Relaxed structures from a DFT study of the aqueous cleavage of the Ti-N bond of Ti(NH2)3-NHTi(NH2)3 (a cluster model of a nitrogen-rich nitride of Ti) by HO2⁻ (keeping its O-O bond); 3 further explicit waters

They can include metastable forms and fragments. Learned potentials proposed many of the starting structures.

The reactants' complex (20 H, 7 N, 5 O and 2 Ti atoms, charge -1, singlet), relaxed in B3LYP-D4 in a continuum of water:
34
pbc="F F F"
N -0.823 -0.353 2.538
Ti 0.353 -1.776 1.066
N 1.981 -0.732 2.046
N -0.133 -3.322 2.078
N -1.192 -1.106 -0.151
Ti -1.233 0.943 -0.974
N -0.945 -0.371 -3.163
N -0.673 2.693 -2.298
N 1.189 0.587 -1.315
O 1.265 2.461 1.802
O 2.369 1.802 1.072
O 1.339 -2.374 -0.161
O -0.95 1.783 0.529
O -2.92 1.065 -1.31
H -0.94 0.522 2.001
H -1.761 -0.702 2.746
H 2.858 -1.243 1.922
H 1.851 -0.622 3.054
H -0.785 -3.272 2.863
H 0.135 -4.292 1.916
H -1.296 -1.737 -0.949
H -0.706 0.216 -3.965
H -1.807 -0.862 -3.411
H -0.669 2.469 -3.296
H 0.249 3.076 -2.079
H 1.683 1.059 -0.536
H 1.449 -0.402 -1.28
H 1.553 0.96 -2.193
H 2.146 0.246 1.648
H -0.212 -1.08 -3.095
H -0.393 -0.117 3.434
H 0.445 2.188 1.288
H -2.084 -1.163 0.349
H -1.343 3.455 -2.175

The products' complex (20 H, 7 N, 5 O and 2 Ti atoms, charge -1, singlet), relaxed in B3LYP-D4 in a continuum of water:
34
pbc="F F F"
N -1.624 0.184 0.596
Ti -1.126 1.442 -1.151
N -0.238 2.634 0.569
N -2.369 0.418 -2.244
N -1.873 3.223 -1.621
Ti 1.878 -0.945 1.221
N 0.748 -2.774 1.854
N 2.87 0.306 -0.348
N 0.975 -1.67 -0.67
O 0.768 -0.18 2.612
O 1.596 0.827 1.951
O 0.382 1.06 -1.825
O -1.577 -2.634 0.158
O 3.332 -1.584 1.79
H -0.965 0.218 1.383
H -1.723 -0.825 0.35
H 0.438 2.055 1.094
H 0.265 3.456 0.229
H -2.109 -0.276 -2.946
H -3.38 0.37 -2.103
H -0.933 2.975 1.237
H 1.255 -3.628 1.614
H -2.392 3.379 -2.485
H 3.464 1.024 0.071
H 3.455 -0.222 -0.999
H 0.046 -2.117 -0.504
H 1.566 -2.347 -1.159
H 0.813 -0.881 -1.308
H 0.615 -2.788 2.867
H -0.183 -2.84 1.4
H -2.124 -3.239 -0.362
H -2.531 0.485 0.965
H -1.462 4.112 -1.333
H 2.143 0.781 -0.905
